Relaxed structures from a DFT study of C on O's site next to N on O's site in HfZrO4 (Pc)

They can include metastable forms and reference structures, such as a clean host or a free molecule. Learned potentials proposed many of the starting structures, and made any amorphous part.

A periodic cell (CHf24NO94Zr24, net moment 1 μB), relaxed in DD-r2SCAN (20.5% exact exchange):
144
Lattice="-5.2573 -10.0683 5.0593 -5.2122 5.0342 -10.1186 5.2723 -5.0342 -10.1186" pbc="T T T"
Zr -0.11 -1.189 -17.718
O -1.35 -4.816 -16.427
O -1.349 0.173 -16.44
O -0.667 -2.175 -15.878
Hf -2.401 -6.18 -15.16
Hf 0.21 -3.865 -15.172
Hf -2.405 -1.18 -15.167
O -3.787 -5.222 -13.888
O -1.171 -4.842 -13.906
O -3.796 -0.196 -13.91
O -1.165 0.157 -13.926
O -4.542 -7.917 -13.335
O -1.898 -7.181 -13.348
O -4.514 -2.872 -13.342
O 0.707 -2.895 -13.344
O -1.907 -2.167 -13.342
Zr -2.749 -8.89 -12.697
Zr -5.36 -6.23 -12.574
Zr -0.117 -6.212 -12.648
Zr -2.753 -3.856 -12.603
Zr 2.495 -3.836 -12.647
Zr -0.117 -1.188 -12.645
Zr -2.735 1.152 -12.645
O -1.347 -9.868 -11.458
O -3.967 -10.275 -11.414
O 1.251 -5.218 -11.372
O -1.367 -4.849 -11.361
O 3.858 -4.841 -11.375
O -3.981 -0.194 -11.365
O -1.35 0.198 -11.366
O -3.996 -5.226 -11.329
O -3.298 -7.903 -10.857
O -5.934 -7.248 -10.812
O -0.669 -7.21 -10.826
O -3.324 -2.864 -10.776
O 1.938 -2.847 -10.813
O -5.928 -2.189 -10.773
O -0.688 -2.181 -10.821
O -3.304 2.193 -10.835
Hf -2.412 -11.242 -10.163
Hf -5.032 -8.947 -10.154
Hf 0.213 -8.901 -10.148
Hf -2.405 -6.227 -10.117
Hf 2.813 -6.202 -10.12
Hf 0.207 -3.865 -10.111
Hf -2.415 -1.17 -10.105
Hf -5.037 1.18 -10.12
Hf -5.037 -3.882 -9.992
O -3.807 -10.321 -8.887
O -1.199 -9.865 -8.893
O 1.449 -5.217 -8.851
O 4.049 -4.848 -8.854
O -3.792 -0.167 -8.858
O -6.426 0.232 -8.864
O -3.716 -5.218 -8.829
O -1.145 -4.857 -8.844
O -1.171 0.194 -8.849
O -4.483 -8.025 -8.38
O -1.945 -12.197 -8.313
O 0.713 -7.904 -8.32
O -7.087 -7.267 -8.277
O -1.905 -7.207 -8.295
O 3.322 -7.189 -8.3
C -6.392 -4.765 -8.256
O 0.724 -2.868 -8.297
O -4.492 -2.836 -8.254
O -1.883 -2.152 -8.309
O -4.537 2.157 -8.301
O -7.211 -2.031 -8.242
Zr -0.172 -11.196 -7.584
Zr -2.748 -8.935 -7.616
Zr 2.478 -8.887 -7.586
Zr -0.12 -6.222 -7.577
Zr 2.489 -3.856 -7.572
Zr -2.696 -3.847 -7.579
Zr -8.184 -3.717 -7.602
Zr -0.119 -1.177 -7.571
Zr -5.389 -1.145 -7.582
Zr -2.75 1.212 -7.598
Zr -5.138 -6.379 -7.449
N -6.524 -4.832 -6.831
O -3.986 -10.259 -6.315
O 1.235 -10.255 -6.307
O -1.384 -9.863 -6.282
O -9.284 -5.189 -6.325
O -3.892 -5.2 -6.281
O 1.253 -5.218 -6.307
O -1.339 -4.842 -6.3
O -4.001 -0.174 -6.317
O -1.387 0.193 -6.325
O -3.377 -7.824 -5.863
O -0.709 -12.241 -5.777
O 1.908 -7.892 -5.758
O -3.283 -2.833 -5.765
O -0.689 -2.169 -5.759
O -3.324 2.177 -5.764
O -5.922 -7.206 -5.666
O -0.698 -7.225 -5.745
O -8.576 -2.845 -5.686
O 1.928 -2.843 -5.742
O -5.932 -2.138 -5.745
Hf -7.681 -6.164 -5.178
Hf -5.008 -3.82 -5.123
Hf -2.436 -1.144 -5.058
Hf 0.155 -13.928 -5.037
Hf -2.426 -11.248 -5.031
Hf -5.033 -8.925 -5.027
Hf 0.193 -8.906 -5.018
Hf -2.401 -6.208 -5.042
Hf 0.194 -3.861 -5.045
O -6.462 -4.818 -3.991
O -3.797 -10.242 -3.788
O -9.066 -5.231 -3.839
O -3.825 -5.223 -3.806
O -1.194 -4.852 -3.784
O -3.824 -0.188 -3.796
O -1.223 0.209 -3.803
O -1.188 -9.88 -3.713
O -7.188 -7.152 -3.284
O -4.55 -2.879 -3.268
O -1.919 -12.233 -3.236
O -4.516 -7.916 -3.221
O -1.926 -7.207 -3.221
O 0.713 -2.862 -3.243
O -1.925 -2.159 -3.248
Zr -5.408 -6.198 -2.607
Zr -0.153 -6.226 -2.492
Zr -2.776 -3.864 -2.535
Zr -0.175 -1.173 -2.535
Zr -2.755 -8.902 -2.448
O -4.023 -10.245 -1.257
O -4.019 -5.234 -1.278
O -1.392 -4.844 -1.256
O -1.401 -9.889 -1.063
O -5.976 -7.214 -0.781
O -3.338 -7.89 -0.655
O -3.335 -2.856 -0.725
O -0.716 -2.17 -0.701
Hf -5.106 -8.895 -0.038
Hf -2.453 -6.186 0.011
Hf -2.439 -11.286 0.135
O -3.855 -5.195 1.25
O -3.897 -10.246 1.255
O -4.68 -7.835 1.751

A periodic cell (CHf24NO94Zr24, charge +3), relaxed in r2SCAN:
144
Lattice="-5.2808 -10.1022 5.078 -5.2348 5.0511 -10.1561 5.2962 -5.0511 -10.1561" pbc="T T T"
Zr -0.119 -1.19 -17.779
O -1.347 -4.859 -16.47
O -1.376 0.174 -16.485
O -0.672 -2.175 -15.953
Hf 0.221 -3.856 -15.262
Hf -2.422 -6.236 -15.23
Hf -2.433 -1.184 -15.221
O -1.166 -4.834 -13.972
O -3.804 -0.192 -13.963
O -1.163 0.169 -13.962
O -3.791 -5.255 -13.925
O -4.543 -7.942 -13.441
O -1.864 -7.231 -13.436
O -4.518 -2.903 -13.381
O 0.733 -2.893 -13.432
O -1.911 -2.182 -13.407
Zr -2.835 -8.968 -12.961
Zr -0.063 -6.174 -12.825
Zr -5.388 -6.221 -12.688
Zr -2.748 -3.881 -12.659
Zr 2.514 -3.87 -12.697
Zr -0.127 -1.225 -12.673
Zr -2.764 1.17 -12.682
O -3.982 -10.185 -11.468
O 1.244 -5.26 -11.433
O -1.328 -5.075 -11.389
O 3.88 -4.867 -11.421
O -4.009 -0.216 -11.411
O -1.374 0.162 -11.416
N -1.344 -9.459 -11.331
O -4.007 -5.274 -11.345
C -1.621 -8.266 -10.887
O -2.929 -7.872 -10.936
O -5.859 -7.277 -10.878
O 1.944 -2.867 -10.875
O -0.713 -2.252 -10.894
O -5.945 -2.195 -10.877
O -3.34 2.17 -10.877
O -3.29 -2.917 -10.828
Hf 2.839 -6.215 -10.153
Hf -2.44 -1.179 -10.152
Hf -5.075 1.161 -10.155
Hf -2.45 -11.302 -10.118
Hf -5.137 -9.001 -10.124
Hf -5.079 -3.856 -10.129
Hf 0.237 -3.881 -10.149
Hf 0.394 -9.042 -10.025
Hf -2.489 -6.035 -9.971
O -3.814 -10.271 -8.905
O 1.441 -5.246 -8.888
O -6.432 -4.884 -8.873
O 4.067 -4.853 -8.893
O -1.184 -4.826 -8.868
O -3.81 -0.181 -8.899
O -6.439 0.184 -8.876
O -1.177 0.196 -8.9
O -1.148 -9.956 -8.843
O -3.825 -5.152 -8.807
O -4.474 -7.869 -8.467
O -1.94 -12.279 -8.355
O 3.351 -7.222 -8.351
O 0.727 -2.869 -8.357
O 0.743 -7.924 -8.3
O -7.161 -7.248 -8.348
O -1.898 -7.196 -8.321
O -4.548 -2.848 -8.33
O -7.172 -2.188 -8.335
O -1.916 -2.131 -8.319
O -4.556 2.163 -8.33
Zr -0.132 -11.306 -7.568
Zr -2.75 -8.922 -7.593
Zr 2.541 -8.906 -7.556
Zr -5.394 -6.246 -7.593
Zr -0.122 -6.227 -7.565
Zr -8.028 -3.884 -7.617
Zr 2.498 -3.86 -7.612
Zr -5.392 -1.171 -7.603
Zr -0.116 -1.162 -7.618
Zr -2.765 1.185 -7.64
Zr -2.764 -3.78 -7.529
O -9.301 -5.252 -6.381
O -4.023 -10.299 -6.349
O 1.246 -10.298 -6.304
O -1.394 -9.913 -6.306
O -4.037 -5.227 -6.303
O 1.243 -5.23 -6.322
O -6.665 -4.877 -6.325
O -1.392 -4.863 -6.32
O -3.999 -0.167 -6.344
O -1.362 0.247 -6.339
O -0.726 -12.305 -5.794
O -3.355 -7.899 -5.826
O 1.933 -7.917 -5.764
O -5.98 -7.276 -5.816
O -0.699 -7.242 -5.763
O 1.944 -2.855 -5.788
O -3.353 -2.835 -5.755
O -5.97 -2.179 -5.777
O -0.712 -2.185 -5.807
O -3.34 2.223 -5.794
O -8.603 -2.896 -5.745
Hf 0.144 -14.01 -5.136
Hf -2.449 -11.277 -5.062
Hf -5.076 -8.954 -5.093
Hf 0.19 -8.931 -5.05
Hf -7.706 -6.275 -5.116
Hf -2.451 -6.224 -5.072
Hf -5.092 -3.869 -5.067
Hf 0.188 -3.866 -5.071
Hf -2.412 -1.142 -5.095
O -9.161 -5.313 -3.905
O -3.827 -10.271 -3.818
O -1.197 -9.91 -3.796
O -3.832 -5.225 -3.795
O -6.484 -4.885 -3.802
O -1.204 -4.85 -3.809
O -3.841 -0.189 -3.836
O -1.201 0.198 -3.819
O -4.557 -7.914 -3.282
O -7.19 -7.199 -3.256
O -1.936 -7.218 -3.259
O 0.703 -2.883 -3.266
O -1.948 -2.159 -3.276
O -1.928 -12.259 -3.247
O -4.58 -2.885 -3.247
Zr -5.363 -6.263 -2.555
Zr -0.151 -6.228 -2.552
Zr -0.159 -1.194 -2.555
Zr -2.764 -8.928 -2.526
Zr -2.776 -3.864 -2.543
O -4.033 -10.28 -1.264
O -1.398 -4.85 -1.25
O -1.396 -9.931 -1.245
O -3.969 -5.284 -1.235
O -3.356 -7.914 -0.711
O -5.982 -7.107 -0.71
O -3.49 -2.787 -0.735
O -0.764 -2.21 -0.725
Hf -2.446 -11.285 0.011
Hf -5.081 -8.903 -0.004
Hf -2.413 -6.254 0.002
O -3.84 -10.282 1.232
O -3.792 -5.259 1.315
O -4.589 -7.937 1.827

A periodic cell (CHf24NO94Zr24, charge +1), relaxed in r2SCAN:
144
Lattice="-5.2808 -10.1022 5.078 -5.2348 5.0511 -10.1561 5.2962 -5.0511 -10.1561" pbc="T T T"
Zr -0.111 -1.199 -17.78
O -1.354 -4.848 -16.484
O -1.367 0.169 -16.503
O -0.673 -2.189 -15.936
Hf -2.412 -6.197 -15.214
Hf 0.218 -3.872 -15.227
Hf -2.42 -1.182 -15.228
O -1.17 -4.852 -13.957
O -3.799 -0.181 -13.964
O -1.17 0.174 -13.98
O -3.795 -5.242 -13.94
O -4.562 -7.944 -13.389
O -1.891 -7.21 -13.407
O -4.531 -2.882 -13.396
O 0.706 -2.906 -13.391
O -1.917 -2.165 -13.395
Zr -2.757 -8.914 -12.736
Zr -0.119 -6.205 -12.68
Zr -2.759 -3.867 -12.668
Zr 2.514 -3.841 -12.689
Zr -0.117 -1.187 -12.699
Zr -2.73 1.186 -12.708
Zr -5.382 -6.262 -12.628
O -1.354 -9.899 -11.492
O -3.989 -10.31 -11.449
O -4.017 -5.24 -11.376
O 1.255 -5.232 -11.407
O -1.379 -4.86 -11.401
O 3.874 -4.858 -11.413
O -3.989 -0.181 -11.416
O -1.356 0.208 -11.413
O -6.653 -4.876 -11.183
O -3.321 -7.92 -10.9
O -5.976 -7.286 -10.87
O -0.673 -7.232 -10.864
O 1.939 -2.852 -10.852
O -0.701 -2.188 -10.861
O -3.324 2.213 -10.89
O -3.356 -2.868 -10.824
O -5.957 -2.205 -10.822
Hf -2.422 -11.28 -10.204
Hf -5.058 -8.979 -10.201
Hf 0.214 -8.928 -10.18
Hf -2.418 -6.249 -10.154
Hf 2.831 -6.225 -10.162
Hf 0.201 -3.875 -10.151
Hf -2.424 -1.164 -10.159
Hf -5.057 1.18 -10.161
Hf -5.036 -3.885 -10.074
O -3.824 -10.36 -8.921
O -1.206 -9.894 -8.924
O -3.737 -5.248 -8.858
O 1.452 -5.248 -8.891
O -1.155 -4.869 -8.873
O 4.072 -4.869 -8.889
O -3.817 -0.189 -8.891
O -6.45 0.238 -8.895
O -1.183 0.191 -8.886
O -4.512 -8.057 -8.419
O -7.097 -7.223 -8.35
O -1.958 -12.236 -8.349
O 0.708 -7.936 -8.343
O -1.922 -7.235 -8.334
O 3.336 -7.213 -8.334
O -4.587 -2.905 -8.287
O 0.716 -2.882 -8.342
O -1.928 -2.162 -8.346
O -7.251 -2.023 -8.282
O -4.552 2.162 -8.344
C -6.385 -4.733 -8.124
Zr -2.763 -8.971 -7.654
Zr -0.18 -11.221 -7.609
Zr 2.488 -8.915 -7.613
Zr -0.132 -6.251 -7.609
Zr -2.724 -3.865 -7.604
Zr 2.497 -3.893 -7.631
Zr -8.242 -3.674 -7.614
Zr -0.131 -1.194 -7.609
Zr -5.414 -1.142 -7.613
Zr -2.768 1.205 -7.623
Zr -5.126 -6.435 -7.429
N -6.627 -4.908 -6.848
O -4.006 -10.288 -6.334
O 1.233 -10.288 -6.324
O -1.401 -9.89 -6.295
O -9.328 -5.205 -6.333
O -3.961 -5.176 -6.267
O 1.241 -5.244 -6.333
O -1.377 -4.865 -6.315
O -4.026 -0.176 -6.335
O -1.391 0.198 -6.344
O -3.43 -7.806 -5.924
O -0.721 -12.286 -5.799
O 1.915 -7.918 -5.773
O -0.715 -7.254 -5.761
O 1.917 -2.873 -5.811
O -3.296 -2.812 -5.789
O -5.982 -2.196 -5.79
O -0.692 -2.188 -5.794
O -3.34 2.187 -5.788
O -5.978 -7.256 -5.678
O -8.63 -2.838 -5.7
Hf 0.15 -13.974 -5.057
Hf -7.725 -6.201 -5.144
Hf -2.419 -6.231 -5.051
Hf 0.18 -3.89 -5.074
Hf -2.427 -1.137 -5.07
Hf -2.44 -11.289 -5.048
Hf -5.058 -8.967 -5.044
Hf 0.19 -8.934 -5.039
Hf -4.984 -3.776 -5.042
O -6.469 -4.839 -3.997
O -3.812 -10.274 -3.8
O -9.102 -5.248 -3.838
O -3.809 -5.226 -3.786
O -1.178 -4.867 -3.79
O -3.822 -0.184 -3.806
O -1.188 0.204 -3.814
O -1.187 -9.913 -3.713
O -7.228 -7.177 -3.285
O -4.542 -2.866 -3.253
O 0.752 -2.839 -3.302
O -1.914 -2.169 -3.266
O -1.937 -12.279 -3.25
O -4.533 -7.938 -3.244
O -1.933 -7.235 -3.242
Zr -5.42 -6.22 -2.601
Zr -2.762 -8.929 -2.458
Zr -0.14 -6.247 -2.507
Zr -2.752 -3.868 -2.516
Zr -0.149 -1.172 -2.54
O -4.048 -10.297 -1.263
O -4.037 -5.248 -1.267
O -1.39 -4.867 -1.25
O -5.998 -7.242 -0.78
O -3.354 -7.909 -0.668
O -3.345 -2.866 -0.711
O -0.722 -2.193 -0.722
Hf -5.116 -8.923 -0.043
Hf -2.468 -6.202 0.008
Hf -2.503 -11.384 0.056
O -3.831 -10.246 1.259
O -3.871 -5.213 1.259
O -4.712 -7.853 1.755

A periodic cell (CHf24NO94Zr24, net moment 1 μB), relaxed in r2SCAN:
144
Lattice="-5.2808 -10.1022 5.078 -5.2348 5.0511 -10.1561 5.2962 -5.0511 -10.1561" pbc="T T T"
Zr -0.109 -1.193 -17.788
O -1.358 -4.831 -16.483
O -1.357 0.174 -16.498
O -0.67 -2.185 -15.935
Hf -2.409 -6.201 -15.218
Hf 0.212 -3.878 -15.231
Hf -2.414 -1.184 -15.226
O -1.171 -4.856 -13.956
O -3.808 -0.2 -13.961
O -1.166 0.159 -13.978
O -3.798 -5.242 -13.938
O -4.564 -7.946 -13.387
O -1.909 -7.204 -13.399
O -4.537 -2.884 -13.392
O 0.707 -2.907 -13.394
O -1.919 -2.172 -13.392
Zr -2.759 -8.922 -12.749
Zr -0.116 -6.232 -12.696
Zr 2.508 -3.847 -12.697
Zr -0.117 -1.192 -12.695
Zr -2.745 1.155 -12.694
Zr -5.381 -6.252 -12.622
Zr -2.765 -3.869 -12.649
O -3.986 -10.311 -11.455
O -1.355 -9.9 -11.499
O -4.018 -5.245 -11.366
O 1.254 -5.236 -11.41
O -1.376 -4.865 -11.399
O 3.873 -4.857 -11.415
O -4.001 -0.194 -11.404
O -1.358 0.199 -11.405
O -3.313 -7.928 -10.895
O -5.959 -7.276 -10.851
O -0.673 -7.237 -10.863
O 1.946 -2.853 -10.851
O -0.691 -2.192 -10.859
O -3.317 2.205 -10.871
O -3.34 -2.872 -10.812
O -5.955 -2.199 -10.809
Hf -2.42 -11.279 -10.205
Hf -5.052 -8.979 -10.196
Hf 0.216 -8.932 -10.189
Hf -2.416 -6.249 -10.157
Hf 2.828 -6.223 -10.16
Hf 0.209 -3.878 -10.151
Hf -5.057 1.185 -10.16
Hf -2.425 -1.175 -10.145
Hf -5.063 -3.899 -10.026
O -3.82 -10.36 -8.922
O -1.2 -9.896 -8.927
O -3.728 -5.238 -8.86
O 1.461 -5.237 -8.883
O -1.145 -4.871 -8.876
O 4.072 -4.861 -8.888
O -3.804 -0.169 -8.89
O -6.45 0.237 -8.897
O -1.171 0.197 -8.881
O -4.509 -8.056 -8.413
O 0.712 -7.933 -8.351
O -1.956 -12.236 -8.345
O -7.122 -7.287 -8.307
O -1.918 -7.23 -8.325
O 3.333 -7.21 -8.331
C -6.416 -4.778 -8.284
O 0.724 -2.88 -8.328
O -4.516 -2.848 -8.28
O -1.897 -2.156 -8.34
O -7.245 -2.035 -8.274
O -4.56 2.162 -8.332
Zr -0.171 -11.232 -7.615
Zr -2.759 -8.966 -7.648
Zr 2.49 -8.916 -7.616
Zr -0.119 -6.244 -7.607
Zr -2.706 -3.86 -7.609
Zr 2.502 -3.869 -7.603
Zr -8.222 -3.727 -7.637
Zr -0.118 -1.181 -7.601
Zr -5.411 -1.147 -7.613
Zr -2.76 1.218 -7.629
Zr -5.156 -6.403 -7.475
N -6.555 -4.85 -6.859
O -4.006 -10.294 -6.336
O 1.238 -10.29 -6.326
O -1.393 -9.895 -6.302
O -9.326 -5.208 -6.349
O -3.912 -5.215 -6.3
O 1.256 -5.236 -6.327
O -1.348 -4.857 -6.319
O -4.022 -0.176 -6.336
O -1.397 0.195 -6.346
O -3.39 -7.848 -5.883
O -0.712 -12.285 -5.797
O 1.917 -7.916 -5.777
O -0.7 -7.252 -5.763
O -3.296 -2.839 -5.782
O 1.937 -2.85 -5.76
O -5.96 -2.15 -5.766
O -0.691 -2.178 -5.777
O -3.339 2.187 -5.783
O -5.948 -7.233 -5.684
O -8.612 -2.853 -5.706
Hf -7.711 -6.181 -5.206
Hf 0.158 -13.976 -5.061
Hf -2.435 -11.287 -5.052
Hf -2.409 -6.23 -5.063
Hf 0.196 -3.874 -5.066
Hf -5.026 -3.829 -5.141
Hf -2.445 -1.146 -5.079
Hf -5.053 -8.956 -5.047
Hf 0.195 -8.936 -5.038
O -6.486 -4.832 -4.009
O -9.101 -5.252 -3.856
O -3.809 -10.278 -3.803
O -3.837 -5.244 -3.819
O -1.194 -4.866 -3.797
O -3.836 -0.191 -3.809
O -1.224 0.213 -3.818
O -1.188 -9.91 -3.726
O -7.223 -7.174 -3.299
O -4.574 -2.891 -3.279
O 0.713 -2.875 -3.254
O -1.938 -2.164 -3.26
O -1.932 -12.271 -3.248
O -4.539 -7.945 -3.233
O -1.939 -7.229 -3.233
Zr -5.431 -6.219 -2.622
Zr -2.765 -8.933 -2.459
Zr -0.152 -6.247 -2.503
Zr -2.786 -3.878 -2.546
Zr -0.174 -1.178 -2.549
O -4.046 -10.278 -1.261
O -4.039 -5.253 -1.28
O -1.401 -4.859 -1.256
O -1.412 -9.922 -1.063
O -6.003 -7.241 -0.784
O -3.353 -7.914 -0.654
O -3.35 -2.863 -0.725
O -0.719 -2.179 -0.701
Hf -5.129 -8.925 -0.043
Hf -2.462 -6.208 0.008
Hf -2.447 -11.325 0.135
O -3.91 -10.283 1.258
O -3.868 -5.215 1.255
O -4.707 -7.862 1.754
